Relaxed structures from a DFT study of gaseous Ge(CH2tBu)Cl3; name: trichloro(neopentyl)germane

They can include metastable forms and fragments. An ion may have rearranged or come apart. Learned potentials proposed many of the starting structures.

The neutral form of Ge(CH2tBu)Cl3 (5 C, 3 Cl, 1 Ge and 11 H atoms, singlet), relaxed in ωB97X-D3(BJ):
20
pbc="F F F"
Ge -2.271 0.816 -0.016
C 1.936 0.182 -0.642
C 0.565 -0.181 -0.047
C 0.568 0.127 1.457
C 0.303 -1.678 -0.273
C -0.501 0.662 -0.779
H 1.955 0.006 -1.73
H 2.178 1.243 -0.464
H 2.731 -0.429 -0.186
H 0.696 1.205 1.646
H 1.391 -0.407 1.957
H -0.37 -0.192 1.94
H 0.326 -1.923 -1.348
H 1.078 -2.281 0.226
H -0.674 -1.987 0.127
H -0.645 0.307 -1.812
H -0.179 1.716 -0.848
Cl -3.137 -0.956 0.794
Cl -3.605 1.492 -1.539
Cl -2.343 2.279 1.535

The cation of Ge(CH2tBu)Cl3 (5 C, 3 Cl, 1 Ge and 11 H atoms, charge +1, doublet), relaxed in ωB97X-D3(BJ):
20
pbc="F F F"
Ge -1.081 2.224 -0.418
C -0.382 -0.475 1.493
C 0.266 -0.437 0.112
C 0.141 -1.926 -0.538
C 1.741 -0.062 0.15
C -0.519 0.242 -0.957
H 0.14 -1.199 2.135
H -1.445 -0.753 1.446
H -0.295 0.509 1.981
H -0.895 -2.286 -0.524
H 0.761 -2.528 0.145
H 0.559 -1.97 -1.552
H 2.292 -0.765 0.791
H 2.195 -0.078 -0.852
H 1.876 0.942 0.579
H 0.002 0.42 -1.908
H -1.561 -0.086 -1.1
Cl -2.765 2.016 0.795
Cl -1.519 3 -2.307
Cl 0.49 3.214 0.53

The anion of Ge(CH2tBu)Cl3 (5 C, 3 Cl, 1 Ge and 11 H atoms, charge -1, doublet), relaxed in ωB97X-D3(BJ):
20
pbc="F F F"
Ge -2.416 0.602 -0.033
C 1.878 0.038 -0.697
C 0.545 -0.164 0.047
C 0.702 0.349 1.486
C 0.22 -1.665 0.078
C -0.548 0.622 -0.702
H 1.808 -0.328 -1.735
H 2.151 1.106 -0.733
H 2.698 -0.507 -0.197
H 0.906 1.431 1.504
H 1.533 -0.174 1.993
H -0.216 0.189 2.072
H 0.071 -2.062 -0.939
H 1.042 -2.227 0.557
H -0.707 -1.864 0.635
H -0.63 0.262 -1.742
H -0.288 1.693 -0.74
Cl -3.147 -1.477 -0.958
Cl -3.343 1.914 -1.572
Cl -2.258 2.261 1.678

The neutral form of Ge(CH2tBu)Cl2 (5 C, 2 Cl, 1 Ge and 11 H atoms, doublet), relaxed in ωB97X-D3(BJ):
19
pbc="F F F"
Ge -1.437 1.568 1.34
C 0.793 -0.696 -1.592
C 0.222 -0.356 -0.205
C -0.579 -1.554 0.323
C 1.376 -0.04 0.758
C -0.702 0.865 -0.349
H -0.014 -0.914 -2.31
H 1.447 -1.581 -1.537
H 1.388 0.141 -1.991
H -1 -1.347 1.322
H -1.414 -1.803 -0.352
H 0.063 -2.445 0.412
H 1.01 0.149 1.782
H 2.08 -0.886 0.811
H 1.935 0.853 0.435
H -0.174 1.724 -0.796
H -1.576 0.636 -0.979
Cl -3.293 2.563 0.857
Cl -0.124 3.123 2.072

The cation of Ge(CH2tBu)Cl2 (5 C, 2 Cl, 1 Ge and 11 H atoms, charge +1, singlet), relaxed in ωB97X-D3(BJ):
19
pbc="F F F"
Ge -1.495 1.54 0.923
C 0.714 -0.916 -1.57
C 0.306 -0.236 -0.255
C -0.694 -1.118 0.509
C 1.542 0.034 0.614
C -0.401 1.104 -0.597
H -0.163 -1.149 -2.194
H 1.243 -1.858 -1.359
H 1.393 -0.272 -2.151
H -0.978 -0.659 1.495
H -1.617 -1.305 -0.064
H -0.264 -2.09 0.793
H 1.287 0.537 1.562
H 2.041 -0.913 0.87
H 2.269 0.665 0.08
H 0.295 1.932 -0.805
H -1.112 1.006 -1.434
Cl -3.552 1.363 0.881
Cl -0.815 2.336 2.703

The anion of Ge(CH2tBu)Cl2 (5 C, 2 Cl, 1 Ge and 11 H atoms, charge -1, singlet), relaxed in ωB97X-D3(BJ):
19
pbc="F F F"
Ge -1.547 1.445 1.535
C 0.767 -0.64 -1.582
C 0.202 -0.354 -0.179
C -0.537 -1.608 0.318
C 1.369 -0.046 0.772
C -0.774 0.836 -0.239
H -0.047 -0.855 -2.295
H 1.453 -1.508 -1.574
H 1.324 0.233 -1.962
H -0.961 -1.443 1.322
H -1.37 -1.866 -0.358
H 0.143 -2.478 0.37
H 1.013 0.111 1.803
H 2.1 -0.875 0.782
H 1.888 0.878 0.471
H -0.29 1.711 -0.704
H -1.64 0.573 -0.874
Cl -3.133 2.778 0.501
Cl 0.041 3.106 1.894
